Relaxed structures from a DFT study of these cases:
- a Si dangling bond (backed by two Ge and one Si) with added O near the interface of HfO2/SiO2 on Si0.75Ge0.25(001) strained to Si
- a Si dangling bond (backed by two Ge and one Si) near the interface of HfO2/SiO2 on Si0.75Ge0.25(001) strained to Si

They can include metastable forms and reference structures, such as a clean host or a free molecule. Learned potentials proposed many of the starting structures, and made any amorphous part.

A periodic cell (Ge22H3Hf33O131Si100, net moment 1 μB), relaxed in r2SCAN:
289
Lattice="10.8885 0 0 0 10.8885 0 1.0626 -0.3853 38.1647" pbc="T T T"
O 2.86 2.742 0.159
Si 4.063 3.843 0.231
O 8.332 8.081 0.169
Si 9.474 9.24 0.189
Si 1.624 1.707 0.346
Si 7.243 6.897 0.344
Si 1.999 7.029 0.269
Si 4.086 9.368 0.29
Si 7.476 1.726 0.539
Si 9.107 3.518 0.581
Si 0.246 8.106 1.501
Ge 2.845 0.02 1.589
Si 5.668 2.737 1.647
Si 3.062 5.479 1.645
Ge 5.611 8.112 1.606
Si 8.512 -0.009 1.676
Ge 0.078 2.702 1.798
Ge 8.287 5.355 1.809
Si 4.292 1.345 2.971
Ge 1.561 4.175 3.003
Si 9.811 6.766 2.974
Si 1.515 9.481 2.984
Ge 7.014 9.546 2.974
Si 4.336 6.772 3.106
Si 9.762 1.25 3.201
Si 6.897 4.047 3.18
Si 5.616 -0.006 4.394
Ge 2.929 2.707 4.396
Ge 8.403 8.122 4.385
Si 2.915 8.164 4.383
Si 8.344 2.674 4.461
Si 5.632 5.442 4.543
Si 0.197 5.468 4.454
Si 0.26 10.803 4.496
Si 1.582 1.333 5.826
Si 6.975 1.321 5.774
Si 4.252 4.075 5.815
Si 9.732 4.061 5.801
Si 1.569 6.814 5.766
Si 7.036 6.791 5.844
Si 4.281 9.512 5.786
Si 9.741 9.485 5.799
Si 2.963 0.008 7.19
Ge 8.354 -0.035 7.172
Si 0.205 2.699 7.187
Ge 5.611 2.679 7.17
Ge 2.898 5.447 7.197
Si 8.404 5.435 7.197
Ge 11.07 8.109 7.195
Si 5.654 8.161 7.19
Si 9.732 1.338 8.55
Si 4.287 1.337 8.608
Si 1.536 4.07 8.576
Ge 6.996 4.083 8.562
Si 4.313 6.788 8.566
Si 9.719 6.764 8.619
Ge 1.567 9.533 8.561
Si 7.003 9.499 8.587
Si 11.033 -0.032 9.938
Si 2.944 2.76 9.929
Si 5.686 -0.003 9.959
Ge 8.353 2.665 9.982
Si 5.628 5.434 9.972
Si 11.088 5.414 9.978
Ge 2.958 8.144 9.983
Si 8.357 8.148 9.97
Si 1.548 1.362 11.156
Si 9.694 4.081 11.311
Si 1.556 6.774 11.348
Si 6.981 6.795 11.312
Si 4.368 9.53 11.309
Si 6.994 1.31 11.423
Si 4.304 4.08 11.383
Si 9.69 9.51 11.375
Ge 2.952 0.074 12.542
Ge 11.05 2.624 12.578
Ge 8.324 5.438 12.73
Si 2.97 5.503 12.727
Si 11.09 8.146 12.707
Si 8.329 -0.059 12.824
Si 5.656 2.7 12.793
Ge 5.678 8.16 12.775
Ge 1.555 4.045 13.905
Si 1.637 9.562 13.899
Si 4.281 1.301 14.105
Si 9.758 1.284 14.09
Si 9.738 6.815 14.1
Si 6.973 4.068 14.196
Si 4.226 6.886 14.204
Ge 7.026 9.492 14.373
Si 0.535 0.141 15.33
Si 2.631 2.478 15.261
Si 10.915 5.182 15.265
Si 8.702 2.929 15.358
Si 3.248 8.741 15.386
Si 5.05 10.39 15.432
Si 5.822 5.731 15.478
O 1.557 1.346 15.746
Si 8.249 7.801 15.652
O 9.813 4.065 15.804
O 7.058 6.718 15.892
H 0.805 5.794 16.359
O 3.051 3.288 16.592
O 8.171 2.15 16.684
O 11.181 10.208 16.724
H 5.3 -0.069 16.836
O 2.466 8.622 16.845
O 5.074 5.407 16.881
O 8.902 8.057 17.127
Si 1.268 9.335 17.717
O 6.473 3.561 17.991
Si 2.579 3.356 18.148
O 10.017 5.881 18.141
Si 7.839 2.705 18.181
O 1.055 3.956 18.233
Si 5.303 4.641 18.289
Si 9.778 7.467 18.381
O 11.217 8.208 18.386
O 9.217 3.446 18.648
O 2.668 1.87 18.739
O 3.821 4.192 18.801
Si 10.49 4.472 18.827
O 1.954 10.246 18.851
O 7.385 1.514 19.14
O 5.947 5.567 19.438
Si 2.055 0.74 19.712
O 8.987 7.724 19.785
O 11.441 1.26 20.05
O 6.638 10.07 20.14
Si 7.504 0.541 20.423
O 10.72 4.739 20.382
O 9.108 0.27 20.556
O 2.924 0.559 21.045
Si 6.387 5.198 20.964
Si 10.361 1.034 21.213
O 7.828 4.526 21.203
Si 9.193 7.999 21.383
Hf 5.978 8.813 21.502
O 5.277 4.169 21.58
O 6.394 6.677 21.643
O 10.38 8.955 21.698
O 7.07 1.201 21.817
O 3.239 5.757 21.806
O 10.009 2.424 22.037
Hf 9.701 4.463 22.003
O 4.12 8.228 21.954
O 9.315 6.586 22.223
O 7.863 8.591 22.207
O 2.861 3.136 22.311
Si 3.883 4.371 22.345
O 1.533 7.692 22.3
O 10.992 0.276 22.496
Si 3.004 7.193 22.504
O 5.354 10.301 22.744
Hf 3.159 1.037 22.966
O 11.287 4.814 23.283
Hf 0.682 9.237 23.274
O 2.571 9.952 23.437
Hf 7.579 6.664 23.488
Hf 6.571 0.855 23.717
O 4.908 1.981 23.748
O 1.577 1.81 23.865
O 6.459 5.034 23.944
O 3.828 4.615 23.996
Hf 10.422 1.535 24.131
O 8.851 4.879 24.081
O 5.868 7.653 24.145
O 8.399 1.992 24.152
O 3.351 7.23 24.177
Hf 1.835 3.83 24.322
Hf 4.419 9.216 24.302
O 11.463 7.842 24.806
Hf 10.427 6.052 24.869
O 8.736 7.488 24.91
O 10.632 10.598 24.89
Hf 7.486 3.625 25.149
Hf 5.032 5.945 25.123
O 6.197 10.163 25.062
O 3.701 0.353 25.191
O 10.998 3.077 25.396
O 1.378 5.492 25.598
O 6.578 1.688 25.706
Hf 4.539 2.222 25.89
O 2.71 3.02 26.042
O 5.578 4.032 26.053
Hf 2.148 7.323 26.166
O 3.713 8.781 26.188
O 6.694 6.295 26.429
O 3.755 6.035 26.651
O 9.78 6.02 26.723
O 8.572 9.81 26.657
Hf 6.787 -0.222 26.94
Hf 8.294 7.621 26.915
O 1.439 0.781 26.985
O 7.996 3.794 27.023
O 1.284 9.135 27.008
Hf 10.495 10.421 26.952
Hf 3.001 10.489 27.052
O 9.908 1.46 27.18
Hf 0.932 2.724 27.311
O 4.683 0.895 27.497
O 6.5 8.815 27.707
Hf 6.519 4.943 28.031
O 9.984 8.008 28.111
O 1.932 6.903 28.216
O 7.255 1.166 28.345
O 10.399 3.932 28.274
Hf 8.873 2.539 28.524
O 2.243 3.798 28.473
O 4.896 3.683 28.559
Hf 3.379 5.476 28.646
O 8.022 6.241 28.644
Hf 9.964 5.883 28.873
O 5.23 6.389 28.984
O 2.762 9.737 29.007
O 10.618 10.36 29.028
Hf 0.838 8.552 29.117
Hf 5.606 1.942 29.362
O 0.928 1.873 29.48
O 7.287 3.507 29.517
Hf 5.797 8.32 29.544
O 5.421 10.459 29.791
O 3.736 1.51 30.045
O 11.057 7.001 30.238
O 9.271 1.887 30.392
Hf 2.346 2.966 30.354
O 2.929 5.107 30.541
O 7.404 8.25 30.546
Hf 3.63 10.36 30.649
Hf 10.889 0.517 30.738
O 9.561 4.787 30.658
O 4.391 8.437 31.008
O 0.913 9.385 31.037
O 5.8 2.563 31.373
Hf 7.96 3.257 31.587
O 0.99 3.71 31.731
O 1.946 0.872 31.77
Si 10.466 4.516 31.985
O 7.01 4.971 32.125
Si 7.703 8.412 32.124
O 3.433 3.37 32.277
Hf 11.143 7.87 32.26
O 9.847 0.096 32.4
O 2.357 7.202 32.407
O 9.158 7.839 32.396
Hf 2.392 5.166 32.584
O 7.444 9.935 32.567
Si 4.807 2.627 32.66
O 11.176 5.808 32.691
O 7.696 1.668 32.767
O 3.253 9.833 32.807
O 9.492 3.626 32.871
O 6.475 7.591 32.905
O 4.281 1.129 33.044
Si 8.395 0.269 33.082
Si 2.781 0.461 33.125
O 4.712 5.939 33.122
Hf 4.045 7.913 33.07
Si 6.362 5.931 33.201
O 5.441 3.332 34.002
O 11.215 8.707 34.085
O 2.017 0.689 34.499
O 2.391 5.202 34.561
O 7.212 5.816 34.609
O 8.374 0.123 34.723
O 3.407 7.619 34.966
O 11.663 2.824 35.217
O 9.719 4.917 35.242
O 9.265 7.458 35.401
Si 5.186 2.79 35.52
Si 8.545 6.009 35.515
Si 10.763 8.128 35.501
Si 2.058 1.876 35.598
O 3.582 2.458 35.551
O 8.931 2.511 35.645
Si 2.437 6.452 35.567
O 6.309 1.615 35.687
Si 10.234 3.467 35.736
Si 7.911 1.254 35.761
O 11.834 6.995 35.938
O 5.465 3.775 36.815
O 10.782 9.201 36.778
O 2.871 5.85 37.04
O 1.923 1.175 37.072
O 7.981 5.863 37.062
O 8.118 0.678 37.268
O 10.617 3.693 37.301
H 5.786 9.575 37.253
O 4.016 7.899 38.011

A periodic cell (Ge22H3Hf33O131Si100, charge -1), relaxed in r2SCAN:
289
Lattice="10.8885 0 0 0 10.8885 0 1.0626 -0.3853 38.1647" pbc="T T T"
O 2.863 2.733 0.143
O 8.332 8.07 0.151
Si 9.475 9.229 0.209
Si 4.067 3.832 0.251
Si 2.002 7.024 0.292
Si 4.085 9.356 0.31
Si 1.633 1.692 0.366
Si 7.241 6.891 0.364
Si 7.484 1.722 0.563
Si 9.114 3.513 0.612
Si 0.244 8.095 1.511
Ge 2.848 0.011 1.593
Ge 5.611 8.1 1.607
Si 5.668 2.726 1.656
Si 3.066 5.47 1.652
Si 8.514 10.868 1.685
Ge 0.086 2.685 1.799
Ge 8.284 5.35 1.813
Si 4.294 1.334 2.988
Ge 1.562 4.164 3.018
Si 9.809 6.757 2.993
Si 1.519 9.472 2.994
Ge 7.014 9.536 2.988
Si 4.341 6.763 3.118
Si 9.77 1.238 3.21
Si 6.898 4.04 3.189
Si 5.619 -0.016 4.396
Ge 2.93 2.698 4.394
Ge 8.404 8.114 4.385
Si 2.918 8.154 4.386
Si 8.348 2.664 4.46
Si 5.635 5.431 4.55
Si 0.204 5.461 4.454
Si 0.262 10.792 4.503
Si 1.587 1.324 5.832
Si 6.979 1.313 5.779
Si 4.251 4.064 5.823
Si 9.736 4.053 5.804
Si 1.571 6.806 5.774
Si 4.285 9.502 5.793
Si 9.74 9.475 5.807
Si 7.04 6.783 5.852
Si 2.967 0 7.19
Ge 8.358 -0.04 7.169
Si 0.208 2.69 7.187
Ge 5.613 2.67 7.166
Ge 2.901 5.44 7.194
Si 8.409 5.426 7.197
Ge 11.073 8.1 7.192
Si 5.657 8.151 7.191
Si 4.292 1.33 8.61
Si 9.735 1.331 8.554
Si 1.538 4.063 8.578
Ge 6.998 4.074 8.563
Si 4.315 6.779 8.572
Si 9.724 6.756 8.622
Ge 1.568 9.525 8.564
Si 7.007 9.493 8.588
Si 11.037 -0.039 9.934
Si 2.947 2.753 9.926
Si 5.69 -0.011 9.957
Ge 8.356 2.66 9.976
Si 5.632 5.426 9.967
Si 11.091 5.406 9.977
Ge 2.961 8.137 9.979
Si 8.361 8.142 9.967
Si 1.551 1.356 11.158
Si 9.697 4.073 11.312
Si 1.56 6.768 11.349
Si 6.984 6.788 11.311
Si 4.37 9.526 11.311
Si 6.999 1.304 11.421
Si 4.308 4.075 11.381
Si 9.694 9.504 11.376
Ge 2.957 0.069 12.535
Ge 11.053 2.619 12.57
Ge 8.329 5.434 12.72
Si 2.975 5.497 12.725
Si 11.096 8.142 12.705
Si 8.335 -0.063 12.821
Si 5.659 2.694 12.788
Ge 5.679 8.154 12.767
Ge 1.56 4.036 13.905
Si 1.642 9.559 13.9
Si 4.284 1.296 14.104
Si 9.763 1.281 14.091
Si 9.741 6.81 14.099
Si 6.978 4.065 14.191
Si 4.233 6.879 14.205
Ge 7.03 9.485 14.369
Si 0.541 0.14 15.324
Si 2.637 2.47 15.255
Si 8.706 2.929 15.349
Si 10.918 5.176 15.256
Si 3.255 8.736 15.38
Si 5.053 10.382 15.426
Si 5.831 5.726 15.47
Si 8.25 7.797 15.644
O 1.565 1.341 15.758
O 9.816 4.063 15.815
O 7.062 6.712 15.906
H 0.803 5.787 16.356
O 3.058 3.279 16.595
O 8.174 2.155 16.684
O 11.185 10.21 16.727
H 5.295 -0.078 16.833
O 2.474 8.621 16.848
O 5.087 5.394 16.88
O 8.902 8.055 17.128
Si 1.273 9.333 17.709
O 6.473 3.547 18.022
Si 2.585 3.352 18.143
Si 7.847 2.7 18.179
O 1.06 3.95 18.242
O 10.019 5.88 18.154
Si 5.306 4.636 18.287
Si 9.782 7.469 18.375
O 11.221 8.21 18.389
O 9.222 3.442 18.661
O 2.673 1.87 18.75
O 3.822 4.191 18.805
Si 10.495 4.468 18.825
O 1.954 10.24 18.857
O 7.409 1.499 19.139
O 5.945 5.565 19.443
Si 2.057 0.734 19.71
O 8.995 7.725 19.789
O 11.443 1.256 20.057
O 6.644 10.066 20.148
Si 7.511 0.538 20.426
O 10.725 4.731 20.386
O 9.111 0.259 20.58
Si 6.388 5.193 20.964
O 2.922 0.556 21.05
Si 10.368 1.028 21.222
O 7.829 4.525 21.214
Si 9.198 7.994 21.384
Hf 5.984 8.806 21.502
O 5.28 4.164 21.588
O 6.394 6.67 21.65
O 10.381 8.951 21.715
O 7.069 1.202 21.818
O 3.242 5.754 21.814
O 10.016 2.419 22.049
Hf 9.706 4.458 22.001
O 4.125 8.225 21.966
O 9.321 6.581 22.228
O 7.866 8.583 22.21
O 2.862 3.133 22.319
O 1.537 7.688 22.31
Si 3.886 4.367 22.351
O 11.003 0.273 22.505
Si 3.008 7.189 22.512
O 5.362 10.294 22.747
Hf 3.16 1.032 22.967
O 11.29 4.808 23.29
Hf 0.686 9.235 23.283
O 2.577 9.948 23.445
Hf 7.583 6.656 23.489
Hf 6.575 0.851 23.718
O 4.91 1.975 23.751
O 1.583 1.806 23.875
O 3.832 4.61 24.002
O 6.463 5.028 23.951
Hf 10.428 1.531 24.139
O 8.855 4.875 24.089
O 8.404 1.985 24.158
O 3.355 7.225 24.185
O 5.873 7.646 24.153
Hf 1.839 3.825 24.329
Hf 4.425 9.211 24.306
O 11.467 7.839 24.815
Hf 10.431 6.049 24.873
O 8.738 7.483 24.914
O 10.636 10.593 24.898
Hf 5.037 5.94 25.13
O 6.203 10.16 25.066
O 3.707 0.347 25.199
Hf 7.491 3.621 25.154
O 11.004 3.071 25.405
O 1.381 5.489 25.603
O 6.581 1.684 25.709
Hf 4.543 2.215 25.893
O 2.715 3.016 26.049
O 5.582 4.026 26.059
Hf 2.154 7.318 26.175
O 3.719 8.777 26.193
O 6.698 6.292 26.436
O 3.76 6.03 26.657
O 9.786 6.019 26.727
O 8.576 9.807 26.661
Hf 6.791 -0.224 26.945
Hf 8.298 7.617 26.92
O 1.445 0.775 26.99
O 8.001 3.791 27.027
O 1.293 9.131 27.015
Hf 10.5 10.413 26.962
Hf 3.007 10.483 27.061
O 9.913 1.453 27.187
Hf 0.939 2.718 27.322
O 4.69 0.89 27.501
O 6.502 8.815 27.713
Hf 6.525 4.94 28.039
O 9.99 8.01 28.112
O 1.941 6.901 28.222
O 7.26 1.164 28.348
O 10.405 3.93 28.276
Hf 8.879 2.535 28.531
O 2.248 3.797 28.478
O 4.902 3.683 28.566
O 8.029 6.24 28.648
Hf 3.387 5.472 28.657
Hf 9.972 5.881 28.879
O 5.238 6.388 28.99
O 2.769 9.736 29.017
O 10.625 10.357 29.035
Hf 0.845 8.549 29.128
Hf 5.61 1.938 29.373
O 0.934 1.871 29.482
O 7.293 3.504 29.521
Hf 5.799 8.322 29.553
O 5.429 10.465 29.802
O 3.737 1.509 30.043
O 11.065 6.997 30.238
O 9.28 1.885 30.394
Hf 2.351 2.966 30.363
O 2.936 5.102 30.548
O 7.406 8.246 30.552
Hf 10.896 0.514 30.748
O 9.569 4.788 30.658
Hf 3.637 10.361 30.663
O 4.396 8.439 31.013
O 0.916 9.382 31.045
O 5.798 2.564 31.376
Hf 7.961 3.256 31.594
O 0.993 3.706 31.735
O 1.951 0.867 31.771
Si 10.47 4.515 31.989
O 7.012 4.969 32.124
Si 7.709 8.406 32.132
O 3.436 3.365 32.283
Hf 11.151 7.869 32.28
O 9.851 0.095 32.403
O 2.365 7.196 32.412
O 9.166 7.833 32.39
Hf 2.398 5.161 32.601
O 7.452 9.929 32.572
Si 4.811 2.623 32.671
O 11.182 5.805 32.694
O 7.697 1.659 32.756
O 3.25 9.827 32.812
O 9.492 3.625 32.868
O 6.483 7.586 32.913
O 4.285 1.117 33.03
Si 8.399 0.266 33.091
Si 2.782 0.458 33.134
O 4.719 5.935 33.126
Hf 4.049 7.908 33.09
Si 6.371 5.924 33.212
O 5.447 3.323 34.008
O 11.211 8.706 34.094
O 2.016 0.689 34.501
O 2.403 5.2 34.568
O 7.223 5.803 34.611
O 8.378 0.124 34.727
O 3.409 7.613 34.97
O 11.672 2.82 35.231
O 9.725 4.907 35.252
O 9.268 7.449 35.393
O 3.589 2.448 35.54
Si 5.193 2.784 35.538
Si 8.551 5.999 35.535
Si 10.761 8.125 35.517
Si 2.064 1.868 35.617
O 8.941 2.505 35.637
Si 2.441 6.446 35.587
O 6.318 1.608 35.684
Si 7.921 1.252 35.778
Si 10.242 3.461 35.762
O 11.834 6.985 35.926
O 5.471 3.768 36.824
O 10.788 9.192 36.788
O 1.937 1.156 37.078
O 2.871 5.847 37.052
O 7.981 5.858 37.07
O 8.132 0.68 37.279
O 10.62 3.683 37.319
H 5.787 9.563 37.272
O 4.013 7.894 38.01

A periodic cell (Ge22H3Hf33O131Si100, charge -1), relaxed in HSE06:
289
Lattice="10.8885 0 0 0 10.8885 0 1.0626 -0.3853 38.1647" pbc="T T T"
O 2.856 2.734 0.162
O 8.328 8.076 0.173
Si 9.47 9.231 0.215
Si 4.057 3.83 0.257
Si 1.997 7.035 0.289
Si 4.077 9.364 0.315
Si 1.63 1.689 0.372
Si 7.233 6.901 0.371
Si 7.472 1.726 0.572
Si 9.099 3.513 0.63
Si 0.24 8.099 1.513
Ge 2.844 0.015 1.603
Si 3.058 5.476 1.646
Ge 5.601 8.105 1.611
Si 8.508 -0.018 1.685
Si 5.658 2.731 1.664
Ge 0.077 2.684 1.803
Ge 8.273 5.357 1.822
Si 4.289 1.339 2.993
Ge 1.554 4.172 3.012
Si 9.806 6.763 2.993
Si 1.51 9.476 2.997
Ge 7.005 9.542 2.988
Si 4.332 6.764 3.117
Si 9.76 1.237 3.212
Si 6.886 4.044 3.194
Si 5.612 -0.011 4.395
Ge 2.92 2.707 4.39
Ge 8.397 8.119 4.38
Si 2.911 8.158 4.383
Si 8.341 2.669 4.455
Si 0.196 5.466 4.451
Si 0.254 10.795 4.502
Si 5.625 5.437 4.55
Si 1.578 1.332 5.827
Si 6.971 1.32 5.772
Si 4.241 4.071 5.819
Si 9.728 4.059 5.797
Si 1.563 6.813 5.766
Si 7.032 6.79 5.847
Si 4.277 9.508 5.787
Si 9.732 9.481 5.802
Si 2.96 0.008 7.18
Ge 8.351 -0.033 7.16
Si 0.2 2.697 7.177
Ge 5.605 2.677 7.157
Ge 2.891 5.448 7.187
Si 8.402 5.433 7.187
Ge 11.065 8.106 7.184
Si 5.649 8.159 7.182
Si 9.729 1.339 8.543
Si 4.283 1.336 8.601
Si 1.529 4.07 8.567
Ge 6.99 4.082 8.552
Si 4.309 6.787 8.56
Si 9.715 6.761 8.613
Ge 1.561 9.533 8.552
Si 6.998 9.5 8.577
Si 5.683 -0.003 9.944
Si 11.029 -0.031 9.919
Si 2.939 2.762 9.911
Ge 8.349 2.667 9.963
Si 5.623 5.435 9.951
Si 11.085 5.413 9.964
Ge 2.955 8.146 9.966
Si 8.353 8.15 9.951
Si 1.543 1.364 11.137
Si 9.69 4.083 11.295
Si 1.552 6.776 11.333
Si 6.974 6.797 11.289
Si 4.365 9.535 11.296
Si 6.99 1.311 11.407
Si 4.3 4.084 11.363
Si 9.686 9.513 11.356
Ge 2.951 0.081 12.513
Ge 11.045 2.625 12.55
Ge 8.32 5.446 12.696
Si 2.972 5.51 12.705
Ge 5.675 8.162 12.749
Si 11.087 8.151 12.682
Si 8.328 -0.056 12.8
Si 5.649 2.703 12.767
Ge 1.555 4.048 13.878
Si 1.635 9.567 13.875
Si 4.277 1.306 14.081
Si 9.754 1.288 14.069
Si 9.73 6.823 14.074
Si 6.969 4.077 14.162
Si 4.229 6.889 14.187
Ge 7.026 9.492 14.347
Si 2.629 2.48 15.231
Si 10.903 5.183 15.222
Si 0.536 0.15 15.294
Si 8.692 2.939 15.318
Si 5.831 5.737 15.448
Si 3.251 8.749 15.35
Si 5.047 10.389 15.394
Si 8.246 7.806 15.625
O 1.555 1.352 15.717
O 9.799 4.073 15.768
O 7.059 6.722 15.877
H 0.777 5.788 16.331
O 3.041 3.282 16.574
O 8.158 2.175 16.656
O 11.189 10.227 16.699
H 5.289 -0.075 16.801
O 2.477 8.643 16.821
O 5.098 5.395 16.859
O 8.901 8.06 17.107
Si 1.277 9.354 17.68
O 6.465 3.548 18.018
Si 2.574 3.368 18.121
O 10.032 5.904 18.146
Si 7.845 2.713 18.154
O 1.057 3.975 18.225
Si 5.303 4.642 18.268
Si 9.787 7.491 18.355
O 11.223 8.233 18.358
O 9.214 3.469 18.62
O 2.653 1.892 18.738
O 3.816 4.203 18.773
Si 10.49 4.485 18.806
O 1.956 10.26 18.829
O 7.428 1.51 19.116
O 5.935 5.568 19.429
Si 2.047 0.749 19.689
O 9.01 7.753 19.771
O 11.43 1.251 20.042
O 6.636 10.084 20.124
Si 7.506 0.551 20.406
O 10.703 4.726 20.369
O 9.102 0.267 20.578
O 2.912 0.579 21.028
Si 6.371 5.205 20.953
Si 10.36 1.036 21.21
O 7.808 4.539 21.214
Si 9.19 8.003 21.37
Hf 5.973 8.817 21.471
O 5.26 4.187 21.578
O 6.374 6.682 21.632
O 10.36 8.955 21.737
O 7.055 1.213 21.794
O 3.226 5.777 21.813
O 10.01 2.425 22.035
Hf 9.69 4.469 21.988
O 4.122 8.241 21.954
O 9.303 6.587 22.203
O 7.849 8.581 22.181
O 2.851 3.16 22.317
Si 3.871 4.393 22.346
O 1.538 7.718 22.301
O 10.998 0.286 22.493
Si 3.004 7.215 22.505
O 5.378 10.289 22.736
Hf 3.139 1.053 22.946
O 11.263 4.816 23.284
Hf 0.685 9.254 23.28
O 2.58 9.97 23.428
Hf 7.567 6.669 23.471
Hf 6.568 0.867 23.695
O 4.89 1.97 23.729
O 1.569 1.831 23.852
O 3.821 4.632 23.994
O 6.453 5.046 23.951
Hf 10.421 1.554 24.118
O 8.392 2.007 24.144
O 8.839 4.893 24.075
O 3.35 7.25 24.174
O 5.865 7.654 24.153
Hf 1.826 3.847 24.322
Hf 4.424 9.23 24.297
O 11.456 7.858 24.807
Hf 10.415 6.067 24.86
O 8.724 7.486 24.899
O 10.631 10.624 24.889
Hf 5.03 5.951 25.13
O 6.196 10.186 25.057
O 3.695 0.36 25.196
Hf 7.477 3.64 25.152
O 11 3.08 25.395
O 1.368 5.512 25.582
O 6.567 1.708 25.68
Hf 4.53 2.222 25.867
O 2.704 3.03 26.032
O 5.568 4.039 26.053
Hf 2.145 7.337 26.167
O 3.702 8.798 26.18
O 6.687 6.304 26.438
O 9.774 6.04 26.716
O 3.745 6.052 26.65
O 8.577 9.821 26.653
Hf 6.793 -0.205 26.933
Hf 8.295 7.628 26.912
O 1.441 0.791 26.99
O 7.98 3.805 27.028
O 1.284 9.15 27.012
Hf 10.499 10.442 26.953
Hf 3 10.498 27.06
O 9.912 1.476 27.191
Hf 0.93 2.732 27.316
O 4.684 0.916 27.485
O 6.506 8.842 27.71
Hf 6.52 4.963 28.042
O 9.984 8.014 28.109
O 1.93 6.917 28.21
O 7.248 1.189 28.332
O 10.396 3.947 28.263
Hf 8.869 2.558 28.528
O 2.243 3.809 28.47
O 4.899 3.717 28.581
Hf 3.38 5.488 28.649
O 8.025 6.258 28.639
Hf 9.969 5.901 28.87
O 5.223 6.418 28.982
O 2.764 9.751 29.016
O 10.62 10.369 29.023
Hf 0.836 8.566 29.119
Hf 5.604 1.96 29.366
O 0.926 1.889 29.486
O 7.285 3.516 29.524
Hf 5.795 8.349 29.549
O 5.416 10.483 29.785
O 3.734 1.528 30.038
O 11.061 7.015 30.23
O 9.266 1.896 30.385
Hf 2.346 2.985 30.356
O 2.92 5.113 30.536
O 9.575 4.8 30.645
O 7.396 8.276 30.553
Hf 10.884 0.527 30.739
Hf 3.632 10.383 30.66
O 4.402 8.47 31.017
O 0.895 9.397 31.035
O 5.797 2.568 31.38
Hf 7.959 3.266 31.597
O 0.996 3.723 31.733
O 1.946 0.873 31.766
Si 10.472 4.53 31.975
O 7.013 4.978 32.141
Si 7.711 8.428 32.127
O 3.439 3.388 32.268
Hf 11.149 7.883 32.274
O 9.848 0.118 32.401
O 2.369 7.212 32.408
O 9.167 7.856 32.375
Hf 2.395 5.179 32.593
O 7.457 9.946 32.576
Si 4.804 2.635 32.667
O 11.184 5.819 32.676
O 7.703 1.674 32.76
O 3.247 9.845 32.807
O 9.496 3.645 32.853
O 6.495 7.602 32.912
O 4.269 1.135 33.021
Si 8.402 0.282 33.094
Si 2.772 0.471 33.129
O 4.733 5.963 33.13
Hf 4.051 7.925 33.087
Si 6.381 5.946 33.218
O 5.429 3.323 34.013
O 11.2 8.707 34.095
O 2.008 0.705 34.495
O 2.406 5.228 34.558
O 7.227 5.825 34.618
O 8.375 0.134 34.729
O 3.416 7.633 34.967
O 11.676 2.826 35.263
O 9.714 4.901 35.272
O 9.277 7.445 35.404
Si 5.188 2.78 35.541
Si 8.551 6.005 35.547
Si 10.764 8.13 35.521
Si 2.064 1.865 35.628
O 3.588 2.438 35.552
O 8.952 2.498 35.646
Si 2.451 6.467 35.581
O 6.322 1.616 35.68
Si 7.921 1.257 35.783
Si 10.241 3.461 35.784
O 11.847 7.004 35.926
O 5.463 3.755 36.832
O 10.783 9.19 36.796
O 2.877 5.868 37.045
O 1.948 1.141 37.081
O 7.973 5.875 37.077
O 8.119 0.694 37.287
O 10.604 3.682 37.34
H 5.779 9.571 37.278
O 4 7.91 38.02
